Computed properties of CsRbAu2Cl2F4 (Cm)

This crystal was derived from CsAuClF2 (C2/m; itself a constructed crystal) by replacing 50% of the Cs by Rb in an ordered pattern.

How was it computed?
Structure relaxed by r2SCAN in our DFT code. Also run on that structure: the hybrid HSE06 (Quantum ESPRESSO). Relaxed separately: PBEsol (our DFT code).

Computing times, on virtual CPUs of a shared AMD EPYC server
Method | k-points | One run
r2SCAN (our DFT code) | 5×5×3 | 96 s on 1 CPU
PBEsol (our DFT code) | 5×5×3 | 53 s on 1 CPU
SCAN (GPAW) | 5×5×3 | not given
MGGAC (VASP) | 5×5×3 | not given
HSE06 (Quantum ESPRESSO) | 3×3×2 | not given
HSE03 (our DFT code) | 3×3×2 | 71 s on 1 CPU
One run is the wall time to compute the 10-atom cell from scratch, at fixed geometry with those k-points, plus any analysis of its bands, orbitals and charges, which differs between methods.

The HSE06 k-mesh misses a band edge, which was reached by a step of 0.09 eV along the r2SCAN bands.

What does the calculation predict?
Property | r2SCAN | HSE06 | PBEsol
Band gap (eV) | 1.52 | 2.70 | 1.27
Formation energy (eV/atom) | −1.696 | n/a | −1.519
Volume per atom (Å³) | 25.65 | n/a | 25.69
Mean static permittivity | 4.9 | n/a | 5.5
Bulk modulus (GPa) | n/a | n/a | 10
Mean electronic permittivity | 2.55 | n/a | 2.67

In r2SCAN the gap is nearly direct; the valence edge is mainly Cl p and Au d; the conduction edge is mainly Au d and F p. PBEsol+D3(BJ) in the program GPAW disagrees on the volume per atom, giving 23.40 Å³.

What is known of its stability?
At 0 K, r2SCAN finds no imaginary vibration at the zone centre.

Where are the atoms?
Monoclinic, Cm (No. 8), with a = 9.852 Å, b = 6.388 Å, c = 8.858 Å, β = 113.0°
F 4b (0.074, 0.280, 0.415), 4b (0.420, 0.218, 0.606)
Cl 2a (0.260, 0, 0.113), 2a (0.759, 0, 0.863)
Rb 2a (0.206, 0, 0.707)
Cs 2a (0.780, 0, 0.278)
Au 2a (0.009, 0, 0.989), 2a (0.497, 0, 0.510)